Relaxed surfaces of Ti4NbOs (C2/m)

Miller indices refer to the conventional cell with roughly a = 9.6 Å, b = 4.5 Å, c = 5.6 Å, beta = 125.2°. A slab's termination, or an adsorbate's site, needn't be the most stable one. Unless it was free, the lattice is the bulk crystal's, which may come from another functional.

A (010) slab (5 Nb, 5 Os and 20 Ti atoms, net moment 7.2 μB), relaxed in r2SCAN:
30
Lattice="5.5978 0 0 0.0878 7.8346 0 0 0 23.7139" pbc="T T F"
Ti 1.963 2.424 7.314
Ti 3.722 5.411 7.314
Nb 0 0 7.449
Ti 4.781 2.671 7.541
Ti 0.905 5.164 7.541
Os 2.799 0 7.63
Nb 2.843 3.917 9.534
Ti 3.676 1.228 9.643
Ti 0.842 1.409 9.611
Os 0.044 3.917 9.612
Ti 4.844 6.426 9.611
Ti 2.01 6.607 9.643
Nb 0 0 11.857
Os 2.799 0 11.857
Ti 2.023 2.475 11.857
Ti 4.778 2.711 11.857
Ti 0.908 5.124 11.857
Ti 3.663 5.359 11.857
Ti 3.676 1.228 14.071
Ti 0.842 1.409 14.103
Os 0.044 3.917 14.102
Ti 4.844 6.426 14.103
Ti 2.01 6.607 14.071
Nb 2.843 3.917 14.18
Os 2.799 0 16.084
Ti 4.781 2.671 16.173
Ti 0.905 5.164 16.173
Nb 0 0 16.265
Ti 1.963 2.424 16.399
Ti 3.722 5.411 16.399

A (20-1) slab (3 Nb, 3 Os and 12 Ti atoms, net moment 3 μB), relaxed in r2SCAN with the first 6 atoms held:
18
Lattice="4.467 0 0 2.2335 4.8401 0 0 0 26.3078" pbc="T T F"
Ti 2.233 4.734 11.921
Nb 2.233 1.552 12.103
Ti 4.467 3.211 12.286
Ti 2.233 3.245 14.35
Ti 4.467 1.412 14.387
Os 4.467 4.749 14.369
Ti 4.467 3.26 7.399
Ti 2.233 1.639 7.743
Nb 2.233 4.794 7.77
Ti 4.467 1.679 9.794
Ti 4.467 4.71 9.824
Os 2.233 3.175 9.854
Ti 2.233 1.464 16.487
Nb 4.467 3.133 16.651
Ti 2.233 4.732 16.828
Os 4.467 1.5 18.688
Ti 2.233 0.086 18.886
Ti 2.233 2.896 18.911

A (10-1) slab (4 Nb, 4 Os and 16 Ti atoms, net moment 5.2 μB), relaxed in r2SCAN:
24
Lattice="4.467 0 0 0 7.8351 0 0 0 24.8848" pbc="T T F"
Ti 2.233 1.573 7.461
Ti 0 4.972 7.482
Nb 0 0.012 8.34
Os 2.233 3.899 8.453
Ti 2.233 6.408 8.989
Ti 0 2.634 9.087
Ti 2.233 1.192 10.129
Ti 0 5.295 10.186
Os 0 7.805 11.007
Nb 2.233 3.902 11.099
Ti 0 2.47 11.875
Ti 2.233 6.574 11.88
Ti 2.233 1.353 13.01
Ti 0 5.085 13.005
Nb 0 7.757 13.786
Os 2.233 3.854 13.878
Ti 2.233 6.364 14.698
Ti 0 2.632 14.756
Ti 2.233 1.189 15.798
Ti 0 5.251 15.896
Os 0 7.76 16.431
Nb 2.233 3.812 16.545
Ti 0 2.251 17.424
Ti 2.233 6.686 17.403

A (001) slab (6 Nb, 6 Os and 24 Ti atoms, net moment 5.1 μB), relaxed in r2SCAN:
36
Lattice="5.2843 0 0 -1.5083 8.0967 0 0 0 28.5164" pbc="T T F"
Nb -1.35 8.059 7.693
Ti 2.958 1.154 8.328
Ti -0.619 5.185 8.37
Ti 2.202 6.346 8.843
Ti 0.377 2.312 8.888
Os 3.422 3.347 9.732
Os -0.046 7.398 9.731
Ti 4.445 0.373 10.445
Ti 1.09 4.441 10.398
Ti 1.976 1.581 11.074
Ti 3.817 5.572 11.101
Nb -0.451 2.682 11.96
Nb 1.433 6.715 11.994
Ti 2.376 3.814 12.841
Ti -0.998 7.861 12.844
Ti 3.24 0.956 13.464
Ti -0.177 5.007 13.488
Os 0.989 2.008 14.255
Os 2.861 6.054 14.262
Ti 4.027 3.055 15.028
Ti 0.611 7.106 15.053
Ti 4.849 0.201 15.672
Ti 1.474 4.248 15.675
Nb 2.418 1.347 16.522
Nb -0.982 5.38 16.556
Ti 0.034 2.49 17.415
Ti 1.875 6.481 17.442
Ti 2.761 3.62 18.119
Ti -0.594 7.689 18.071
Os 3.897 0.664 18.786
Os 0.428 4.715 18.784
Ti 3.474 5.75 19.629
Ti 1.648 1.716 19.673
Ti 4.469 2.877 20.147
Ti 0.892 6.908 20.189
Nb 5.201 0.003 20.824

A (11-2) slab (5 Nb, 5 Os and 20 Ti atoms, net moment 4.2 μB), relaxed in r2SCAN:
30
Lattice="5.2843 0 0 1.4102 8.1446 0 0 0 24.0567" pbc="T T F"
Ti 5.562 2.818 7.415
Ti 3.79 6.583 7.399
Nb 0.095 0.078 7.613
Ti 2.879 1.465 7.599
Ti 1.122 5.421 7.562
Os 3.324 4.05 7.736
Ti 5.116 7.536 9.609
Ti 1.916 3.371 9.692
Os 1.456 0.737 9.752
Ti 4.46 2.017 9.8
Nb 4.823 4.804 9.772
Ti 2.373 6.226 9.829
Ti 0.046 0.027 11.938
Nb 2.918 1.449 12.028
Ti 3.212 4.21 12.006
Os 0.981 5.521 12.028
Ti 0.506 2.87 12.119
Ti 4.035 6.832 12.051
Ti 4.874 4.816 14.228
Ti 1.377 0.88 14.257
Os 4.381 2.16 14.304
Nb 2.424 6.238 14.285
Ti 2.132 3.505 14.447
Ti 5.331 7.67 14.365
Os 3.923 6.991 16.321
Nb 5.742 2.819 16.444
Ti 2.958 1.432 16.458
Ti 6.125 5.62 16.495
Ti 0.274 0.079 16.642
Ti 3.457 4.458 16.658

A (110) slab (3 Nb, 3 Os and 12 Ti atoms, net moment 4.7 μB), relaxed in r2SCAN:
18
Lattice="5.2843 0 0 -2.3659 4.7768 0 0 0 25.2051" pbc="T T F"
Ti 0.799 1.7 7.547
Ti 2.703 3.863 7.521
Nb 3.407 1.135 8.662
Os -0.442 3.539 8.829
Ti 1.85 3.095 9.892
Ti 0.529 0.641 10.015
Ti -0.92 2.824 11.296
Ti 3.102 0.378 11.371
Nb 1.508 2.307 12.603
Os -2.317 4.695 12.603
Ti -0.085 4.236 13.834
Ti 3.937 1.79 13.91
Ti 2.488 3.973 15.19
Ti 1.167 1.519 15.313
Os 3.458 1.075 16.377
Nb -0.391 3.479 16.543
Ti 0.313 0.751 17.684
Ti 2.218 2.914 17.658

A (310) slab (5 Nb, 5 Os and 20 Ti atoms, net moment 10.3 μB), relaxed in r2SCAN:
30
Lattice="5.5978 0 0 -2.755 7.7615 0 0 0 24.0464" pbc="T T F"
Ti 1.952 1.459 7.484
Ti 0.856 6.361 7.464
Ti 4.787 1.181 7.649
Nb -0.059 3.796 7.59
Ti -1.927 6.357 7.635
Os 2.752 3.91 7.752
Ti 3.608 2.599 9.684
Ti 1.913 5.15 9.746
Nb -0.009 7.72 9.698
Os 2.8 7.707 9.75
Ti 0.805 2.499 9.846
Ti -0.832 5.063 9.883
Ti -2.023 6.482 11.926
Ti 4.692 1.237 11.968
Os -0.044 3.807 12.023
Nb 2.755 3.807 12.023
Ti 1.935 1.132 12.121
Ti 0.818 6.377 12.079
Ti 0.744 2.552 14.164
Ti -0.893 5.115 14.2
Ti 3.597 2.465 14.3
Os -0.045 7.67 14.297
Nb 2.764 7.656 14.349
Ti 1.902 5.016 14.363
Os 2.758 3.704 16.294
Ti 1.84 1.257 16.412
Ti 0.722 6.434 16.397
Nb -0.029 3.819 16.456
Ti 4.654 1.254 16.583
Ti -2.04 6.155 16.562

A (101) slab (7 Nb, 7 Os and 28 Ti atoms, net moment 1.5 μB), relaxed in r2SCAN:
42
Lattice="4.467 0 0 0 13.5928 0 0 0 24.6781" pbc="T T F"
Ti 2.233 9.229 7.526
Ti 0 11.508 7.45
Nb 2.233 0.168 7.621
Ti 2.233 4.484 7.62
Ti 0 2.266 7.687
Os 0 6.859 7.914
Ti 2.233 6.846 9.048
Os 2.233 2.378 9.093
Ti 0 4.718 9.078
Nb 0 9.176 9.06
Ti 0 13.534 9.141
Ti 2.233 11.448 9.19
Ti 0 2.337 10.65
Ti 2.233 0.275 10.659
Nb 2.233 4.628 10.739
Os 0 11.464 10.738
Ti 0 6.916 10.842
Ti 2.233 9.03 10.752
Ti 2.233 11.443 12.214
Nb 0 0.13 12.339
Os 2.233 6.927 12.339
Ti 0 9.368 12.265
Ti 0 4.486 12.413
Ti 2.233 2.41 12.464
Ti 0 6.937 13.836
Os 0 2.389 13.94
Ti 2.233 4.824 13.926
Nb 2.233 9.226 13.939
Ti 0 11.516 14.028
Ti 2.233 13.578 14.019
Ti 0 0.319 15.538
Ti 2.233 2.405 15.488
Nb 0 4.678 15.618
Ti 2.233 7.008 15.63
Ti 0 9.136 15.6
Os 2.233 11.475 15.585
Os 0 6.994 16.764
Ti 0 11.588 16.991
Nb 2.233 0.092 17.057
Ti 2.233 9.37 17.058
Ti 0 2.345 17.228
Ti 2.233 4.625 17.152

A (201) slab (10 Nb, 10 Os and 40 Ti atoms, net moment 12.2 μB), relaxed in r2SCAN:
60
Lattice="8.9339 0 0 2.2335 9.2257 0 0 0 26.6643" pbc="T T F"
Os 8.933 2.569 7.738
Ti 2.159 0.005 7.897
Ti 9.011 9.222 7.888
Ti 2.218 7.198 8.401
Ti 6.717 7.281 8.384
Nb 8.925 5.016 8.597
Nb 4.474 5.164 8.708
Ti 2.152 2.845 8.846
Ti 6.781 2.838 8.849
Ti 4.467 0.737 9.227
Ti 8.934 0.745 9.334
Os 4.468 7.587 9.788
Os 8.935 7.586 9.771
Ti 2.238 5.221 10.237
Ti 6.694 5.228 10.231
Ti 4.464 3.206 10.651
Ti 8.934 3.19 10.669
Nb 2.262 0.932 10.919
Nb 6.673 0.932 10.92
Ti 2.22 7.862 11.281
Ti 6.714 7.864 11.269
Ti 4.47 5.8 11.665
Ti 8.93 5.817 11.684
Os 2.236 3.441 12.153
Os 6.697 3.442 12.154
Ti 4.471 1.067 12.612
Ti 8.932 1.06 12.622
Ti 8.929 8.249 13.044
Ti 4.47 8.257 13.047
Nb 2.231 5.981 13.333
Nb 6.703 5.976 13.331
Ti 4.464 3.7 13.617
Ti 8.939 3.708 13.62
Ti 6.702 1.672 14.042
Ti 2.23 1.665 14.053
Os 2.237 8.516 14.51
Os 6.697 8.516 14.511
Ti 8.938 6.14 14.98
Ti 4.464 6.157 15
Ti 2.219 4.093 15.395
Ti 6.714 4.096 15.383
Nb 4.439 1.799 15.746
Nb 8.961 1.8 15.745
Ti 4.469 8.751 16.013
Ti 8.934 8.767 15.995
Ti 2.24 6.729 16.434
Ti 6.696 6.736 16.428
Os 4.465 4.37 16.876
Os 8.933 4.371 16.893
Ti 6.7 1.986 17.33
Ti 2.234 1.995 17.438
Ti 6.781 9.112 17.818
Ti 11.087 9.119 17.815
Nb 4.46 6.793 17.956
Nb 8.943 6.941 18.068
Ti 2.217 4.676 18.28
Ti 6.715 4.759 18.263
Ti 4.541 2.726 18.767
Ti 8.857 2.735 18.777
Os 6.701 0.162 18.927

A (21-1) slab (7 Nb, 7 Os and 28 Ti atoms, net moment 1.1 μB), relaxed in r2SCAN:
42
Lattice="7.1616 0 0 -2.7176 8.5999 0 0 0 24.5793" pbc="T T F"
Ti 3.167 5.691 7.418
Ti 4.22 1.409 7.595
Ti 1.519 2.758 7.618
Ti 0.11 7.244 7.608
Nb 0.15 0.018 7.651
Os 5.75 4.351 7.931
Ti 6.415 2.207 8.986
Nb 0.86 5.009 9.025
Os 2.208 0.725 9.085
Ti 2.425 7.789 9.12
Ti 3.689 3.672 9.164
Ti 5.095 6.395 9.172
Ti 0.138 7.25 10.576
Ti 0.107 0.112 10.708
Nb 4.388 1.43 10.704
Ti 1.46 2.799 10.685
Os 3.011 5.76 10.73
Ti -1.22 4.192 10.803
Ti 3.623 3.696 12.169
Os -0.599 2.16 12.29
Ti 0.948 5.125 12.296
Nb -1.957 6.46 12.29
Ti 2.299 7.794 12.283
Ti 2.341 0.623 12.41
Ti 0.023 0.128 13.776
Os 0.236 7.159 13.849
Ti 4.504 1.52 13.894
Nb 1.577 2.89 13.875
Ti -1.304 4.208 13.871
Ti 3.11 5.669 14.003
Ti 2.276 0.647 15.415
Ti -1.848 6.524 15.407
Os 3.757 3.594 15.494
Ti 0.822 5.13 15.459
Ti -0.451 2.112 15.593
Nb 2.387 7.91 15.554
Os -2.503 8.568 16.648
Nb -1.347 4.301 16.929
Ti 4.446 1.561 16.961
Ti 1.745 2.91 16.984
Ti 3.137 5.675 16.972
Ti 0.08 7.229 17.162
